Relaxed structures: Pa-3 PdAs2(110) on R-3m NaInSe2(10-14)

2 cells of PdAs2(110) on 3 of NaInSe2(10-14), with [1-10] along [20-2-1]; the film is strained by −0.7% and −2.5% in the plane and +1.8% along its normal. The learned potential PET-MAD placed the film on the substrate, for up to three pairs of terminations. DFT then relaxed up to 6 Å on each side of the interface, with the rest of the substrate held and the rest of the film rigid, and the same atoms of each slab alone.

The interface (48 As, 24 In, 24 Na, 24 Pd and 48 Se atoms), relaxed in r2SCAN+rVV10:
168
Lattice="0 8.2879 0 -11.9385 0 0 0 0 48" pbc="T T F"
Se -11.932 5.413 6.506
Se -7.953 5.413 6.506
Se -3.973 5.413 6.506
Na -9.943 3.137 6.719
Na -5.964 3.137 6.719
Na -1.984 3.137 6.719
Se -7.96 0.827 6.835
Se -3.981 0.827 6.835
Se -0.001 0.827 6.835
In -9.944 7.156 7.004
In -5.965 7.156 7.004
In -1.985 7.156 7.004
Na -7.959 5.081 9.538
Na -3.979 5.081 9.538
Na 0 5.081 9.538
In -7.958 0.967 9.597
In -3.979 0.967 9.597
In 0 0.967 9.597
Se -9.948 2.865 9.703
Se -5.969 2.865 9.703
Se -1.989 2.865 9.703
Se -9.949 7.309 9.654
Se -5.97 7.309 9.654
Se -1.99 7.309 9.654
Se -7.959 0.954 12.386
Se -3.98 0.954 12.386
Se 0 0.954 12.386
In -9.949 2.878 12.484
In -5.969 2.878 12.484
In -1.99 2.878 12.484
Na -9.949 7.022 12.484
Na -5.969 7.022 12.484
Na -1.99 7.022 12.484
Se -7.959 4.801 12.583
Se -3.98 4.801 12.583
Se 0 4.801 12.583
Se -9.949 2.865 15.254
Se -5.969 2.865 15.254
Se -1.99 2.865 15.254
Na -7.959 0.645 15.352
Na -3.98 0.645 15.352
Na 0 0.645 15.352
In -7.959 4.789 15.352
In -3.98 4.789 15.352
In 0 4.789 15.352
Se -9.949 6.712 15.451
Se -5.969 6.712 15.451
Se -1.99 6.712 15.451
Se -7.959 4.776 18.122
Se -3.98 4.776 18.122
Se 0 4.776 18.122
Na -9.949 2.556 18.221
Na -5.969 2.556 18.221
Na -1.99 2.556 18.221
In -9.949 6.699 18.221
In -5.969 6.699 18.221
In -1.99 6.699 18.221
Se -7.959 0.335 18.32
Se -3.98 0.335 18.32
Se 0 0.335 18.32
Se -9.949 6.687 20.99
Se -5.969 6.687 20.99
Se -1.99 6.687 20.99
In -7.959 0.322 21.089
In -3.98 0.322 21.089
In 0 0.322 21.089
Na -7.959 4.466 21.089
Na -3.98 4.466 21.089
Na 0 4.466 21.089
Se -9.949 2.246 21.188
Se -5.969 2.246 21.188
Se -1.99 2.246 21.188
Se -11.918 0.292 23.802
Se -7.93 0.308 23.812
Se -4.002 0.311 23.88
In -2.006 2.241 23.888
Se -11.904 4.191 23.948
Na -2.006 6.404 23.883
In -9.947 2.233 23.974
In -5.932 2.266 24.02
Na -9.936 6.354 24.027
Se -3.982 4.167 24.108
Na -5.938 6.347 24.076
Se -7.946 4.136 24.347
Na -8.107 0.111 26.501
Se -1.901 2.187 26.552
In -11.903 4.101 26.63
Na -11.894 8.258 26.689
Se -10.079 2.117 26.783
Se -1.976 6.019 26.785
Se -5.925 2.115 26.952
In -3.902 3.987 27.001
Na -3.968 8.275 26.998
In -7.965 4.077 27.207
Se -5.745 5.89 27.225
Se -10.186 5.976 27.316
As -1.551 7.174 28.942
As -7.692 7.38 28.959
Pd -11.209 2.387 29.671
As -8.91 3.296 29.671
As -3.137 3.315 29.653
Pd -11.237 6.607 29.735
Pd -5.499 6.666 29.747
As -1.534 1.447 29.761
Pd -5.301 2.232 29.814
As -7.531 1.321 29.983
As -3.149 6.498 30.613
As -0.08 4.444 30.727
As -6.038 4.43 30.78
As -9.034 6.554 30.776
As -10.557 1.259 31.821
Pd -8.268 4.408 31.849
Pd -2.338 4.412 31.809
Pd -2.278 0.266 31.87
As -4.556 1.233 31.884
As -11.926 7.588 31.895
As -5.993 7.607 31.949
Pd -8.298 0.301 32.056
As -10.606 4.398 32.764
As -4.63 4.427 32.793
As -1.604 2.354 33.038
As -7.562 2.387 33.1
Pd -11.276 2.352 34.013
Pd -5.29 2.363 34.036
As -7.592 5.494 34.039
As -1.633 5.484 34.006
Pd -11.278 6.452 34.029
Pd -5.292 6.473 34.037
As -2.993 7.459 34.028
As -8.993 7.438 34.108
As -8.984 2.331 35.023
As -3.014 2.331 35.023
As -6.003 0.252 35.203
As -0.034 0.252 35.203
Pd -8.292 0.23 36.209
Pd -2.323 0.23 36.209
As -5.995 3.474 36.168
As -0.026 3.474 36.168
Pd -8.287 4.431 36.187
Pd -2.318 4.431 36.187
As -10.586 5.435 36.237
As -4.617 5.435 36.237
As -10.582 0.204 37.189
As -4.613 0.204 37.189
As -7.624 6.46 37.511
As -1.654 6.46 37.511
Pd -11.281 2.332 38.237
Pd -5.312 2.332 38.237
As -9.009 3.273 38.245
As -3.04 3.273 38.245
As -7.555 1.368 38.328
As -1.586 1.368 38.328
Pd -11.269 6.475 38.488
Pd -5.3 6.475 38.488
As -8.992 6.384 39.569
As -3.023 6.384 39.569
As -6.035 4.333 39.675
As -0.065 4.333 39.675
Pd -8.201 0.306 40.38
Pd -2.231 0.306 40.38
As -10.47 1.282 40.382
As -4.501 1.282 40.382
Pd -8.398 4.134 40.41
Pd -2.428 4.134 40.41
As -6.007 7.642 40.661
As -0.038 7.642 40.661
As -10.544 3.507 41.483
As -4.575 3.507 41.483

The strained slab of Pa-3 PdAs2(110) alone (48 As and 24 Pd atoms), relaxed in r2SCAN+rVV10:
72
Lattice="0 8.2879 0 -11.9385 0 0 0 0 25.92" pbc="T T F"
As -7.648 7.312 6.583
As -1.679 7.312 6.583
As -9.056 3.232 7.452
As -3.086 3.231 7.453
As -7.546 1.27 7.677
As -1.577 1.27 7.677
Pd -11.253 2.28 7.734
Pd -5.284 2.28 7.734
Pd -11.402 6.723 7.694
Pd -5.433 6.723 7.694
As -6.048 4.477 8.533
As -0.078 4.477 8.533
As -9.027 6.546 8.46
As -3.057 6.546 8.46
Pd -8.297 4.386 9.612
Pd -2.328 4.386 9.612
As -10.513 1.234 9.745
As -4.543 1.234 9.745
Pd -8.268 0.258 9.828
Pd -2.299 0.258 9.828
As -5.989 7.623 9.844
As -0.019 7.623 9.844
As -10.614 4.422 10.571
As -4.645 4.422 10.571
As -7.581 2.377 10.894
As -1.611 2.376 10.894
As -7.584 5.465 11.847
As -1.615 5.465 11.847
Pd -11.271 2.377 11.867
Pd -5.301 2.377 11.867
Pd -11.249 6.46 11.893
Pd -5.28 6.46 11.893
As -8.955 7.427 11.924
As -2.986 7.427 11.924
As -8.978 2.337 12.867
As -3.008 2.337 12.867
As -5.997 0.259 13.047
As -0.028 0.259 13.047
As -5.989 3.48 14.011
As -0.02 3.48 14.011
Pd -8.281 4.437 14.03
Pd -2.312 4.437 14.03
Pd -8.286 0.236 14.053
Pd -2.317 0.236 14.053
As -10.58 5.441 14.081
As -4.611 5.441 14.081
As -10.576 0.21 15.033
As -4.607 0.21 15.033
As -7.617 6.466 15.355
As -1.648 6.466 15.355
Pd -11.275 2.338 16.08
Pd -5.306 2.338 16.08
As -9.003 3.279 16.088
As -3.034 3.279 16.088
As -7.549 1.374 16.172
As -1.58 1.374 16.172
Pd -11.263 6.482 16.331
Pd -5.294 6.482 16.331
As -8.986 6.39 17.413
As -3.017 6.39 17.413
As -6.029 4.339 17.518
As -0.059 4.339 17.518
Pd -8.195 0.312 18.224
Pd -2.225 0.312 18.224
As -10.464 1.289 18.226
As -4.495 1.289 18.226
Pd -8.392 4.141 18.254
Pd -2.422 4.141 18.254
As -6.001 7.649 18.504
As -0.032 7.649 18.504
As -10.538 3.513 19.327
As -4.569 3.513 19.327
